Relaxed point defects in TiP4Si2 (R3m)

Each is one defect in a periodic cell, named by the atoms that it adds and removes. Nearby atoms may have rearranged, and its site needn't be the most stable one. Unless it was free, the lattice is the bulk crystal's, which may come from another functional.

One P vacancy (P35Si18Ti9, charge +3), relaxed in r2SCAN+rVV10:
62
Lattice="-10.6238 0 0 -5.3119 9.2005 0 -1.7706 -1.0223 -12.5024" pbc="T T T"
Ti -5.432 -0.942 -12.359
Ti -12.218 -0.943 -12.284
Ti -8.838 4.93 -12.269
P -8.864 7.178 -11.278
P -8.847 1.024 -11.121
P -14.185 4.114 -11.1
P -12.378 1.133 -11.049
P -5.343 1.085 -11.046
P -10.715 4.027 -11.04
P -6.987 4.018 -11.034
P -15.823 7.121 -11.036
P -12.455 7.168 -11.044
Si -8.87 7.166 -8.961
Si -8.859 1.032 -8.855
Si -5.326 1.048 -8.798
Si -12.394 1.067 -8.809
Si -14.178 4.107 -8.838
Si -10.656 4.08 -8.797
Si -7.067 4.077 -8.79
Si -15.91 7.152 -8.796
Si -12.418 7.164 -8.794
P -7.116 8.173 -7.961
P -8.86 5.153 -7.944
P -10.597 8.17 -7.915
P -10.611 2.041 -7.829
P -7.108 2.036 -7.823
P -3.549 2.07 -7.848
P -12.416 5.115 -7.836
P -5.309 5.114 -7.823
P -14.169 8.211 -7.826
P -10.542 0.043 -4.698
P -3.609 0.033 -4.68
P -7.087 6.017 -4.704
P -7.074 -0.024 -4.632
P -12.384 3.065 -4.628
P -8.853 3.06 -4.636
P -5.299 3.061 -4.633
P -14.166 6.123 -4.624
P -10.619 6.112 -4.633
Si -7.075 8.159 -4.246
Si -7.076 2.031 -3.677
Si -3.527 2.059 -3.658
Si -5.302 5.096 -3.651
Si -10.633 8.143 -3.658
Si -14.154 8.16 -3.656
Si -10.626 2.052 -3.648
Si -12.396 5.107 -3.646
Si -8.868 5.095 -3.643
P -10.645 1.945 -1.404
P -7.089 2.041 -1.437
P -3.536 1.996 -1.422
P -12.408 5.125 -1.412
P -8.775 5.176 -1.4
P -5.409 5.174 -1.411
P -14.267 8.22 -1.42
P -10.564 8.197 -1.425
Ti -12.385 9.192 -0.059
Ti -8.851 3.07 -0.043
Ti -5.305 3.068 -0.049
Ti -1.767 3.054 -0.027
Ti -10.605 6.147 -0.022
Ti -3.559 6.145 -0.038

One P vacancy (P35Si18Ti9, charge +1), relaxed in r2SCAN+rVV10:
62
Lattice="-10.6238 0 0 -5.3119 9.2005 0 -1.7706 -1.0223 -12.5024" pbc="T T T"
Ti -12.392 5.106 -12.487
P -8.877 7.179 -11.253
P -12.38 1.011 -11.111
P -8.847 1.021 -11.094
P -5.321 0.996 -11.107
P -14.192 4.108 -11.09
P -10.582 4.095 -11.117
P -7.111 4.111 -11.119
P -15.956 7.183 -11.105
P -12.368 7.199 -11.1
Si -12.395 1.029 -8.864
Si -8.859 1.033 -8.854
Si -5.323 1.028 -8.86
Si -14.179 4.103 -8.854
Si -10.62 4.096 -8.868
Si -7.095 4.102 -8.87
Si -15.946 7.177 -8.858
Si -8.863 7.172 -8.937
Si -12.398 7.182 -8.85
P -3.546 2.05 -7.896
P -10.63 2.055 -7.883
P -7.088 2.059 -7.889
P -12.395 5.122 -7.905
P -5.329 5.127 -7.89
P -8.857 5.15 -7.922
P -14.175 8.191 -7.874
P -10.603 8.179 -7.901
P -7.114 8.177 -7.912
P -7.075 -0.013 -4.66
P -5.309 3.051 -4.661
P -12.385 3.046 -4.64
P -8.841 3.05 -4.643
P -14.153 6.115 -4.646
P -10.61 6.118 -4.646
P -10.734 -0.09 -4.458
P -7.072 6.257 -4.454
P -3.435 -0.072 -4.432
Si -10.613 2.024 -3.668
Si -7.074 2.028 -3.679
Si -3.543 2.044 -3.662
Si -12.383 5.095 -3.678
Si -8.843 5.096 -3.663
Si -5.308 5.096 -3.675
Si -14.161 8.163 -3.676
Si -10.63 8.158 -3.661
Si -7.079 8.164 -3.118
P -7.083 2.036 -1.435
P -10.638 2.057 -1.42
P -3.546 2.095 -1.421
P -12.381 5.109 -1.433
P -8.882 5.113 -1.416
P -5.295 5.103 -1.433
P -10.662 8.14 -1.42
P -14.163 8.166 -1.434
Ti -10.588 0.018 -0.028
Ti -3.58 0.027 -0.04
Ti -12.387 3.072 -0.011
Ti -8.839 3.06 -0.032
Ti -5.312 3.069 -0.011
Ti -14.153 6.133 -0.033
Ti -7.074 6.11 -0.05
Ti -12.391 9.198 -0.012

One interstitial P atom (P37Si18Ti9, charge +1), loosely relaxed in r2SCAN+rVV10:
64
Lattice="-10.6238 0 0 -5.3119 9.2005 0 -1.7706 -1.0223 -12.5024" pbc="T T T"
Ti -1.768 -1.015 -12.452
Ti -14.145 2.087 -12.453
Ti -10.648 2.086 -12.471
Ti -15.935 5.145 -12.463
Ti -8.821 5.145 -12.457
P -12.385 1.018 -11.087
P -8.857 1.056 -11.118
P -5.309 1.079 -11.102
P -14.185 4.137 -11.081
P -10.599 4.123 -11.096
P -7.068 4.133 -11.076
P -12.399 7.14 -11.123
P -15.94 7.188 -11.081
P -8.856 7.198 -11.088
Si -8.853 1.031 -8.87
Si -5.32 1.037 -8.857
Si -12.404 7.157 -8.876
Si -12.4 1.018 -8.832
Si -14.17 4.092 -8.833
Si -10.625 4.092 -8.848
Si -7.082 4.105 -8.832
Si -15.94 7.164 -8.833
Si -8.863 7.171 -8.843
P -10.622 2.045 -7.884
P -3.546 2.043 -7.874
P -7.089 2.051 -7.879
P -12.394 5.119 -7.884
P -8.863 5.121 -7.876
P -5.307 5.118 -7.858
P -14.16 8.189 -7.889
P -10.643 8.188 -7.894
P -7.091 8.181 -7.861
P -10.621 -0.051 -4.722
P -3.549 -0.004 -4.659
P -12.43 3.046 -4.715
P -8.821 3.051 -4.714
P -14.209 6.155 -4.705
P -10.629 6.152 -4.683
P -7.04 6.15 -4.714
P -7.086 -0.002 -4.647
P -5.313 3.063 -4.637
Si -10.626 2.017 -3.846
Si -12.434 5.112 -3.807
Si -8.825 5.118 -3.81
Si -7.082 2.038 -3.664
Si -3.552 2.034 -3.667
Si -5.315 5.116 -3.673
Si -14.172 8.177 -3.678
Si -10.63 8.18 -3.672
Si -7.087 8.177 -3.693
P -10.627 1.921 -1.591
P -10.62 4.116 -1.575
P -12.605 5.149 -1.559
P -8.648 5.189 -1.563
P -7.112 2.085 -1.415
P -3.534 2.069 -1.421
P -5.315 5.165 -1.426
P -14.183 8.209 -1.429
P -10.634 8.182 -1.428
P -7.098 8.211 -1.443
Ti -7.091 0.017 -0.04
Ti -3.536 0.025 -0.031
Ti -5.309 3.112 -0.043
Ti -10.622 6.117 -0.028

One interstitial P atom (P37Si18Ti9, charge +3), loosely relaxed in r2SCAN+rVV10:
64
Lattice="-10.6238 0 0 -5.3119 9.2005 0 -1.7706 -1.0223 -12.5024" pbc="T T T"
Ti -14.15 2.039 -12.497
Ti -17.673 8.172 -12.455
Ti -14.164 8.177 -12.491
Ti -5.295 -1.013 -12.413
Ti -10.607 2.011 -12.448
Ti -12.387 5.101 -12.409
Ti -8.847 5.108 -12.426
P -12.374 1.013 -11.067
P -8.863 0.998 -11.07
P -5.333 1.041 -11.074
P -10.601 4.022 -11.065
P -14.178 4.108 -11.072
P -7.071 4.089 -11.073
P -15.913 7.185 -11.068
P -12.456 7.199 -11.076
P -8.783 7.176 -11.065
Si -12.396 1.033 -8.809
Si -8.855 1.025 -8.807
Si -5.318 1.042 -8.824
Si -14.172 4.101 -8.82
Si -10.622 4.079 -8.801
Si -7.077 4.097 -8.821
Si -15.929 7.17 -8.807
Si -12.404 7.169 -8.812
Si -8.837 7.17 -8.805
P -7.085 2.054 -7.85
P -3.546 2.057 -7.86
P -12.394 5.118 -7.872
P -8.851 5.118 -7.866
P -10.622 8.189 -7.881
P -10.625 2.044 -7.837
P -5.312 5.122 -7.849
P -14.159 8.184 -7.835
P -7.075 8.189 -7.841
P -3.546 0.049 -4.751
P -10.575 0.011 -4.734
P -7.129 0.011 -4.711
P -8.849 2.997 -4.742
P -10.673 6.098 -4.745
P -7.06 6.109 -4.726
P -12.403 3.062 -4.649
P -5.308 3.065 -4.633
P -14.171 6.112 -4.633
Si -8.871 5.067 -3.89
Si -10.64 8.179 -3.888
Si -7.07 8.198 -3.887
Si -10.626 2.032 -3.71
Si -7.086 2.034 -3.696
Si -3.544 2.043 -3.659
Si -12.404 5.097 -3.657
Si -5.325 5.106 -3.663
Si -14.172 8.165 -3.692
P -8.931 4.983 -1.622
P -10.654 8.211 -1.618
P -7.032 8.316 -1.62
P -10.638 2.036 -1.449
P -7.094 2.04 -1.445
P -3.536 2.038 -1.4
P -12.385 5.109 -1.398
P -5.367 5.14 -1.41
P -14.175 8.181 -1.441
P -8.832 7.132 -1.346
Ti -5.324 3.065 -0.036
Ti -14.165 6.146 -0.035

One interstitial P atom (P37Si18Ti9, charge -1), loosely relaxed in r2SCAN+rVV10:
64
Lattice="-10.6238 0 0 -5.3119 9.2005 0 -1.7706 -1.0223 -12.5024" pbc="T T T"
Ti -5.291 -0.998 -12.465
Ti -14.151 2.049 -12.483
P -7.053 4.09 -11.175
P -12.358 1.04 -11.112
P -8.839 1.067 -11.148
P -5.31 1.054 -11.086
P -14.14 4.103 -11.134
P -10.61 4.132 -11.089
P -15.928 7.179 -11.112
P -12.407 7.181 -11.108
P -8.82 7.176 -11.111
Si -6.941 4.047 -8.955
Si -12.36 0.999 -8.873
Si -8.841 1.039 -8.922
Si -14.218 4.005 -8.921
Si -10.372 3.979 -8.874
Si -8.817 7.087 -8.879
Si -15.918 7.155 -8.87
Si -12.499 7.225 -8.886
Si -5.298 0.933 -8.842
P -10.565 1.985 -7.903
P -7.05 2.025 -7.927
P -3.515 1.998 -7.888
P -8.627 5.041 -7.95
P -5.281 5.078 -7.923
P -10.637 8.021 -7.887
P -7.074 8.154 -7.888
P -14.193 8.281 -7.907
P -13.079 5.43 -7.686
P -11.093 5.061 -7.135
P -10.616 0.032 -4.657
P -8.854 3.104 -4.674
P -5.295 3.094 -4.651
P -7.074 6.166 -4.667
P -7.067 0.034 -4.643
P -3.53 0.031 -4.643
P -12.388 3.102 -4.646
P -14.158 6.175 -4.615
P -10.612 6.207 -4.539
Si -10.616 2.076 -3.671
Si -7.083 2.086 -3.68
Si -3.529 2.074 -3.653
Si -8.831 5.138 -3.666
Si -5.313 5.142 -3.673
Si -14.161 8.224 -3.66
Si -7.072 8.205 -3.663
Si -12.398 5.141 -3.635
Si -10.612 8.257 -3.614
P -10.632 2.081 -1.432
P -7.089 2.079 -1.447
P -3.505 2.051 -1.421
P -12.379 5.118 -1.411
P -8.839 5.143 -1.43
P -5.306 5.142 -1.444
P -14.165 8.221 -1.434
P -10.605 8.241 -1.392
P -7.092 8.207 -1.429
Ti -5.281 3.075 -0.05
Ti -10.613 0.023 -0.03
Ti -7.077 0.031 -0.018
Ti -8.838 3.098 -0.034
Ti -14.143 6.156 -0.043
Ti -10.595 6.159 -0.023
Ti -7.065 6.153 -0.031

One interstitial P atom (P37Si18Ti9, charge +2, atomic moments summing to 0.7 μB), loosely relaxed in r2SCAN+rVV10:
64
Lattice="-10.6238 0 0 -5.3119 9.2005 0 -1.7706 -1.0223 -12.5024" pbc="T T T"
Ti -15.935 5.136 -12.481
Ti -12.385 5.114 -12.456
Ti -8.82 5.135 -12.463
Ti -7.073 8.173 -12.459
Ti -14.151 2.066 -12.44
Ti -10.632 2.071 -12.449
P -12.379 0.992 -11.083
P -8.848 1.045 -11.101
P -5.317 1.065 -11.095
P -14.208 4.144 -11.08
P -10.571 4.128 -11.083
P -7.064 4.134 -11.081
P -15.944 7.166 -11.082
P -12.408 7.166 -11.098
P -8.848 7.177 -11.087
Si -8.852 1.038 -8.853
Si -12.405 7.175 -8.85
Si -12.398 1.022 -8.826
Si -5.323 1.044 -8.848
Si -14.175 4.109 -8.826
Si -10.618 4.109 -8.83
Si -7.081 4.113 -8.828
Si -15.941 7.17 -8.827
Si -8.861 7.177 -8.837
P -10.624 2.057 -7.887
P -7.088 2.063 -7.874
P -3.546 2.055 -7.885
P -12.395 5.129 -7.884
P -8.855 5.132 -7.866
P -5.311 5.128 -7.853
P -14.168 8.198 -7.874
P -10.637 8.198 -7.885
P -7.09 8.187 -7.858
P -10.62 -0.059 -4.737
P -3.552 -0.004 -4.659
P -12.436 3.039 -4.739
P -8.824 3.047 -4.73
P -14.214 6.155 -4.713
P -10.632 6.167 -4.716
P -7.037 6.153 -4.728
P -7.082 0 -4.646
P -5.317 3.056 -4.641
Si -10.632 2.011 -3.878
Si -12.429 5.113 -3.858
Si -8.83 5.126 -3.861
Si -7.089 2.041 -3.667
Si -3.552 2.034 -3.669
Si -5.318 5.108 -3.688
Si -14.17 8.177 -3.69
Si -10.63 8.181 -3.667
Si -7.088 8.177 -3.705
P -10.653 1.933 -1.617
P -12.515 5.137 -1.597
P -8.73 5.209 -1.603
P -7.095 8.202 -1.452
P -7.124 2.086 -1.416
P -3.532 2.062 -1.417
P -10.613 4.102 -1.448
P -5.315 5.143 -1.44
P -14.18 8.202 -1.44
P -10.629 8.174 -1.416
Ti -7.092 0.014 -0.041
Ti -3.533 0.016 -0.024
Ti -5.31 3.1 -0.043

One interstitial Ti atom (P36Si18Ti10, charge +4), relaxed in r2SCAN+rVV10:
64
Lattice="-10.6238 0 0 -5.3119 9.2005 0 -1.7706 -1.0223 -12.5024" pbc="T T T"
Ti -8.857 -1.012 -12.461
Ti -10.604 2.028 -12.465
Ti -12.389 5.105 -12.424
P -8.838 7.169 -11.272
P -12.398 1.011 -11.074
P -8.821 1.031 -11.079
P -5.317 1.037 -11.086
P -14.198 4.095 -11.075
P -10.582 4.087 -11.062
P -7.081 4.092 -11.085
P -15.964 7.171 -11.064
P -12.375 7.185 -11.054
Si -8.852 7.177 -9.079
Si -8.846 1.031 -8.84
Si -12.402 1.091 -8.834
Si -5.301 1.098 -8.84
Si -14.181 4.101 -8.825
Si -10.678 4.073 -8.824
Si -7.033 4.084 -8.842
Si -15.901 7.13 -8.824
Si -12.441 7.128 -8.813
P -8.854 5.2 -7.967
P -10.563 8.162 -7.961
P -7.144 8.157 -7.954
P -10.608 2.041 -7.824
P -7.091 2.053 -7.83
P -3.54 2.069 -7.826
P -12.414 5.104 -7.829
P -5.312 5.114 -7.817
P -14.168 8.201 -7.823
Ti -8.859 7.156 -6.178
P -7.078 -0.008 -4.656
P -5.333 3.04 -4.716
P -12.369 3.051 -4.704
P -8.848 3.059 -4.652
P -14.153 6.145 -4.707
P -10.613 -0.006 -4.646
P -3.551 -0.046 -4.565
P -10.597 6.139 -4.552
P -7.122 6.134 -4.556
Si -10.622 2.04 -3.658
Si -7.083 2.034 -3.653
Si -3.541 2.117 -3.713
Si -12.459 5.063 -3.681
Si -5.244 5.061 -3.722
Si -14.158 8.165 -3.663
Si -8.862 5.035 -3.565
Si -10.684 8.194 -3.573
Si -7.032 8.2 -3.598
P -3.538 2.046 -1.475
P -5.311 5.111 -1.483
P -7.095 2.039 -1.413
P -10.61 2.066 -1.423
P -12.369 5.126 -1.434
P -8.894 5.108 -1.351
P -14.131 8.172 -1.425
P -10.647 8.158 -1.358
P -7.109 8.167 -1.375
Ti -10.571 0.021 -0.052
Ti -3.57 0.035 -0.032
Ti -12.375 3.064 -0.006
Ti -5.301 3.068 -0.035
Ti -14.154 6.139 -0.014
Ti -7.055 6.088 -0.041

One interstitial Ti atom (P36Si18Ti10, charge +2), loosely relaxed in r2SCAN+rVV10:
64
Lattice="-10.6238 0 0 -5.3119 9.2005 0 -1.7706 -1.0223 -12.5024" pbc="T T T"
Ti -10.623 8.143 -12.489
P -5.315 1.05 -11.119
P -12.407 1.053 -11.088
P -8.84 1.058 -11.083
P -14.172 4.112 -11.117
P -7.087 4.114 -11.126
P -15.934 7.164 -11.08
P -10.602 3.956 -11.023
P -8.722 7.24 -11.031
P -12.522 7.262 -11.018
Ti -10.634 6.141 -10.198
Si -5.319 1.06 -8.884
Si -14.201 4.085 -8.883
Si -7.063 4.087 -8.887
Si -12.411 1.042 -8.849
Si -8.844 1.042 -8.845
Si -15.938 7.153 -8.843
Si -10.619 3.973 -8.706
Si -12.513 7.229 -8.722
Si -8.734 7.224 -8.73
P -7.079 2.06 -7.858
P -3.553 2.054 -7.861
P -12.399 5.121 -7.903
P -8.847 5.122 -7.887
P -5.32 5.111 -7.856
P -10.623 8.174 -7.908
P -10.628 1.97 -7.769
P -14.237 8.229 -7.772
P -7.014 8.231 -7.773
P -7.068 -0.042 -4.655
P -8.855 3.036 -4.657
P -10.636 -0.036 -4.632
P -3.543 -0.044 -4.6
P -12.403 3.038 -4.633
P -5.304 3.036 -4.637
P -14.163 6.099 -4.64
P -10.618 6.097 -4.633
P -7.087 6.098 -4.627
Si -10.628 2.018 -3.68
Si -7.086 2.009 -3.696
Si -3.546 2.012 -3.652
Si -12.395 5.084 -3.662
Si -8.857 5.065 -3.664
Si -5.313 5.08 -3.661
Si -14.162 8.151 -3.688
Si -10.636 8.134 -3.648
Si -7.079 8.137 -3.641
P -7.097 2.04 -1.45
P -3.545 1.998 -1.408
P -10.623 2.055 -1.439
P -8.856 5.073 -1.399
P -5.352 5.147 -1.419
P -12.351 5.155 -1.422
P -14.161 8.215 -1.447
P -10.693 8.192 -1.388
P -7.018 8.199 -1.378
Ti -10.577 0.03 -0.03
Ti -7.103 0.034 -0.032
Ti -8.842 3.033 -0.047
Ti -12.384 3.083 -0.026
Ti -5.317 3.077 -0.029
Ti -14.159 6.16 -0.02
Ti -10.575 6.165 -0.017
Ti -7.127 6.163 -0.024

One interstitial Ti atom (P36Si18Ti10, charge +3, atomic moments summing to 0.8 μB), relaxed in r2SCAN+rVV10:
64
Lattice="-10.6238 0 0 -5.3119 9.2005 0 -1.7706 -1.0223 -12.5024" pbc="T T T"
Ti -8.858 -1.019 -12.458
Ti -10.612 2.018 -12.456
Ti -12.393 5.098 -12.441
P -8.844 7.161 -11.264
P -12.408 1.011 -11.08
P -8.823 1.036 -11.073
P -5.313 1.039 -11.096
P -14.197 4.092 -11.081
P -10.601 4.086 -11.057
P -7.081 4.096 -11.089
P -15.961 7.165 -11.075
P -12.376 7.178 -11.06
Si -8.85 7.177 -9.087
Si -5.298 1.093 -8.853
Si -8.844 1.033 -8.837
Si -12.404 1.087 -8.846
Si -14.175 4.104 -8.833
Si -10.675 4.079 -8.824
Si -7.03 4.088 -8.849
Si -15.897 7.137 -8.837
Si -12.434 7.136 -8.822
P -8.849 5.192 -7.979
P -10.57 8.167 -7.976
P -7.132 8.161 -7.978
P -10.613 2.042 -7.83
P -7.083 2.054 -7.837
P -3.54 2.07 -7.837
P -12.413 5.113 -7.829
P -5.306 5.119 -7.828
P -14.166 8.199 -7.829
Ti -8.867 7.222 -6.227
P -5.332 3.047 -4.695
P -12.368 3.058 -4.689
P -14.154 6.142 -4.696
P -10.621 -0.013 -4.641
P -7.068 -0.014 -4.642
P -8.843 3.052 -4.63
P -7.134 6.119 -4.552
P -3.548 -0.029 -4.533
P -10.571 6.125 -4.536
Si -10.621 2.034 -3.655
Si -3.538 2.125 -3.695
Si -12.44 5.081 -3.681
Si -5.26 5.079 -3.714
Si -14.159 8.165 -3.664
Si -7.078 2.027 -3.64
Si -10.673 8.179 -3.565
Si -7.038 8.18 -3.596
Si -8.853 5.032 -3.545
P -3.545 2.05 -1.463
P -5.314 5.116 -1.473
P -7.091 2.031 -1.402
P -10.616 2.063 -1.422
P -12.372 5.126 -1.435
P -14.141 8.178 -1.428
P -10.651 8.155 -1.354
P -7.107 8.169 -1.382
P -8.883 5.077 -1.341
Ti -10.584 0.016 -0.057
Ti -3.569 0.029 -0.034
Ti -12.382 3.067 -0.013
Ti -5.304 3.071 -0.024
Ti -14.158 6.138 -0.025
Ti -7.066 6.087 -0.036

One interstitial Ti atom (P36Si18Ti10, charge +1, atomic moments summing to 0.7 μB), relaxed in r2SCAN+rVV10:
64
Lattice="-10.6238 0 0 -5.3119 9.2005 0 -1.7706 -1.0223 -12.5024" pbc="T T T"
Ti -12.358 5.136 -12.476
Ti -10.627 8.148 -12.465
P -12.409 1.049 -11.092
P -5.322 1.05 -11.112
P -8.856 1.051 -11.087
P -14.18 4.106 -11.111
P -7.09 4.108 -11.133
P -15.943 7.172 -11.082
P -10.605 3.951 -11.03
P -8.717 7.233 -11.042
P -12.539 7.253 -11.03
Ti -10.632 6.15 -10.197
Si -12.41 1.042 -8.854
Si -8.846 1.043 -8.853
Si -5.317 1.062 -8.884
Si -14.197 4.085 -8.881
Si -7.065 4.088 -8.897
Si -15.939 7.154 -8.85
Si -10.615 3.977 -8.728
Si -12.518 7.231 -8.741
Si -8.737 7.218 -8.743
P -7.08 2.062 -7.862
P -3.55 2.054 -7.858
P -12.394 5.124 -7.905
P -8.844 5.119 -7.886
P -5.321 5.111 -7.861
P -10.625 8.175 -7.917
P -10.627 1.978 -7.777
P -14.236 8.23 -7.776
P -7.02 8.227 -7.78
P -8.847 3.037 -4.656
P -10.623 -0.032 -4.638
P -7.053 -0.043 -4.637
P -3.534 -0.042 -4.607
P -12.395 3.041 -4.624
P -5.295 3.038 -4.636
P -14.153 6.098 -4.639
P -10.609 6.102 -4.623
P -7.077 6.1 -4.644
Si -10.619 2.018 -3.672
Si -7.076 2.014 -3.686
Si -8.841 5.071 -3.66
Si -5.309 5.084 -3.66
Si -14.155 8.15 -3.681
Si -3.539 2.011 -3.644
Si -12.386 5.088 -3.647
Si -10.615 8.137 -3.623
Si -7.069 8.137 -3.649
P -7.099 2.042 -1.447
P -3.551 1.997 -1.402
P -10.633 2.053 -1.433
P -8.871 5.073 -1.403
P -5.364 5.149 -1.419
P -12.36 5.152 -1.408
P -14.167 8.203 -1.447
P -10.649 8.185 -1.375
P -7.052 8.212 -1.392
Ti -10.591 0.027 -0.038
Ti -7.105 0.024 -0.025
Ti -8.85 3.039 -0.046
Ti -12.394 3.078 -0.029
Ti -5.324 3.072 -0.032
Ti -14.166 6.162 -0.025
Ti -7.143 6.17 -0.033

One interstitial Si atom (P36Si19Ti9, charge +4), loosely relaxed in r2SCAN+rVV10:
64
Lattice="-10.6238 0 0 -5.3119 9.2005 0 -1.7706 -1.0223 -12.5024" pbc="T T T"
Ti -5.355 -0.989 -12.465
Ti -7.09 2.047 -12.473
Ti -3.541 2.04 -12.458
Ti -5.317 5.113 -12.495
Ti -10.619 2.022 -12.449
Ti -12.412 5.126 -12.378
Ti -14.181 8.181 -12.448
P -8.841 7.148 -11.243
P -7.047 4.08 -11.058
P -12.366 0.995 -11.02
P -8.844 1.014 -11.037
P -5.294 1.027 -11.025
P -14.149 4.068 -11.01
P -10.576 4.077 -11.029
P -15.947 7.15 -11.047
P -12.387 7.183 -10.996
Si -8.873 7.176 -9.096
Si -8.863 1.026 -8.793
Si -12.414 1.1 -8.777
Si -5.301 1.095 -8.775
Si -14.182 4.106 -8.754
Si -10.689 4.074 -8.783
Si -7.033 4.084 -8.801
Si -15.907 7.129 -8.795
Si -12.446 7.133 -8.753
P -8.857 5.214 -7.978
P -7.176 8.141 -7.963
P -10.551 8.148 -7.929
P -10.618 2.045 -7.776
P -7.102 2.051 -7.794
P -3.548 2.073 -7.759
P -12.41 5.11 -7.764
P -5.321 5.123 -7.763
P -14.183 8.199 -7.773
Si -8.838 7.142 -6.25
P -12.377 3.06 -4.666
P -5.318 3.053 -4.668
P -14.148 6.143 -4.662
P -10.624 0 -4.624
P -7.08 0 -4.616
P -8.846 3.079 -4.627
P -3.557 -0.071 -4.524
P -10.563 6.176 -4.524
P -7.135 6.161 -4.515
Si -3.539 2.097 -3.675
Si -12.432 5.078 -3.659
Si -5.26 5.082 -3.686
Si -10.623 2.055 -3.647
Si -7.076 2.05 -3.641
Si -14.167 8.17 -3.647
Si -7.042 8.21 -3.568
Si -8.857 5.059 -3.539
Si -10.683 8.205 -3.54
P -7.035 2.013 -1.397
P -3.519 2.026 -1.418
P -10.597 2.069 -1.399
P -12.362 5.097 -1.398
P -5.331 5.109 -1.428
P -14.143 8.173 -1.405
P -7.095 8.186 -1.364
P -8.903 5.08 -1.33
P -10.608 8.14 -1.328
Ti -10.597 0.019 -0.038
Ti -7.083 6.094 -0.032

One interstitial Si atom (P36Si19Ti9, charge +5, atomic moments summing to 0.6 μB), relaxed in r2SCAN+rVV10:
64
Lattice="-10.6238 0 0 -5.3119 9.2005 0 -1.7706 -1.0223 -12.5024" pbc="T T T"
Ti -5.388 -0.958 -12.491
Ti -7.126 2.074 -12.495
Ti -3.584 2.069 -12.461
Ti -5.354 5.131 -12.49
Ti -8.911 -0.992 -12.438
Ti -10.661 2.051 -12.424
Ti -12.45 5.134 -12.379
P -8.837 7.168 -11.254
P -12.377 0.993 -11.007
P -8.807 1.023 -11.02
P -5.299 1.027 -11.017
P -14.176 4.072 -10.997
P -10.566 4.086 -11.007
P -7.046 4.07 -11.032
P -15.94 7.139 -11.021
P -12.378 7.188 -10.995
Si -8.87 7.168 -9.097
Si -8.851 1.023 -8.772
Si -12.408 1.084 -8.758
Si -5.304 1.083 -8.759
Si -10.678 4.068 -8.755
Si -7.031 4.076 -8.771
Si -15.906 7.117 -8.767
Si -14.181 4.092 -8.738
Si -12.442 7.125 -8.746
P -8.853 5.223 -7.956
P -10.543 8.134 -7.928
P -7.183 8.124 -7.949
P -10.612 2.035 -7.766
P -7.096 2.045 -7.767
P -3.545 2.057 -7.751
P -12.409 5.103 -7.76
P -14.178 8.192 -7.767
P -5.316 5.11 -7.748
Si -8.843 7.144 -6.242
P -5.32 3.045 -4.686
P -12.362 3.058 -4.677
P -14.145 6.14 -4.684
P -10.608 -0.002 -4.634
P -7.056 -0.011 -4.634
P -8.834 3.073 -4.632
P -3.542 -0.082 -4.528
P -10.553 6.164 -4.528
P -7.14 6.158 -4.537
Si -10.61 2.049 -3.661
Si -7.072 2.037 -3.653
Si -3.531 2.094 -3.709
Si -12.428 5.08 -3.681
Si -5.26 5.079 -3.722
Si -14.148 8.167 -3.671
Si -7.021 8.203 -3.58
Si -8.849 5.049 -3.546
Si -10.67 8.195 -3.544
P -5.314 5.115 -1.457
P -7.058 2.017 -1.402
P -3.518 2.043 -1.448
P -10.59 2.077 -1.412
P -12.342 5.114 -1.412
P -14.119 8.152 -1.421
P -7.078 8.184 -1.369
P -8.892 5.082 -1.329
P -10.641 8.149 -1.327
Ti -10.611 0.053 -0.036
Ti -7.104 6.108 -0.024

P in place of one Ti atom (P37Si18Ti8, charge +1), loosely relaxed in r2SCAN+rVV10:
63
Lattice="-10.6238 0 0 -5.3119 9.2005 0 -1.7706 -1.0223 -12.5024" pbc="T T T"
Ti -5.331 5.147 -12.495
P -12.414 1.049 -11.154
P -8.897 7.174 -11.163
P -8.869 1.025 -11.077
P -5.356 1.057 -11.056
P -14.118 4.11 -11.06
P -10.606 4.09 -11.084
P -7.083 4.126 -11.078
P -12.394 7.107 -11.058
P -15.44 6.899 -10.927
Si -12.379 1.025 -8.899
Si -8.834 7.164 -8.904
Si -8.838 1.021 -8.835
Si -5.317 1.035 -8.826
Si -14.137 4.08 -8.803
Si -10.602 4.087 -8.838
Si -7.063 4.093 -8.836
Si -12.364 7.147 -8.803
Si -15.823 7.103 -8.737
P -7.039 8.165 -7.971
P -10.623 2.033 -7.886
P -3.513 2.016 -7.873
P -8.833 5.137 -7.894
P -10.576 8.18 -7.875
P -7.082 2.054 -7.847
P -12.361 5.099 -7.834
P -5.29 5.058 -7.791
P -14.098 8.201 -7.79
P -7.07 0.006 -4.665
P -3.554 -0.003 -4.653
P -5.339 3.071 -4.651
P -14.172 6.105 -4.666
P -10.632 6.122 -4.661
P -10.629 -0.01 -4.577
P -8.88 3.047 -4.627
P -12.413 3.059 -4.649
P -7.09 6.143 -4.629
Si -7.099 2.04 -3.664
Si -3.574 2.048 -3.684
Si -12.4 5.104 -3.672
Si -8.867 5.105 -3.681
Si -5.325 5.111 -3.663
Si -14.134 8.15 -3.703
Si -10.633 8.163 -3.675
Si -10.66 2.045 -3.646
Si -7.114 8.184 -3.649
P -3.579 2.067 -1.453
P -13.917 8.035 -1.484
P -10.681 2.095 -1.393
P -7.102 2.052 -1.426
P -12.388 5.141 -1.419
P -8.859 5.11 -1.44
P -5.318 5.133 -1.423
P -10.656 8.143 -1.424
P -7.176 8.204 -1.398
P -0.397 0.227 -0.092
Ti -7.126 0.021 -0.014
Ti -3.622 0.07 -0.005
Ti -8.844 3.086 -0.006
Ti -5.327 3.086 -0.004
Ti -1.853 3.096 -0.001
Ti -10.625 6.136 -0.015
Ti -7.091 6.122 -0.021
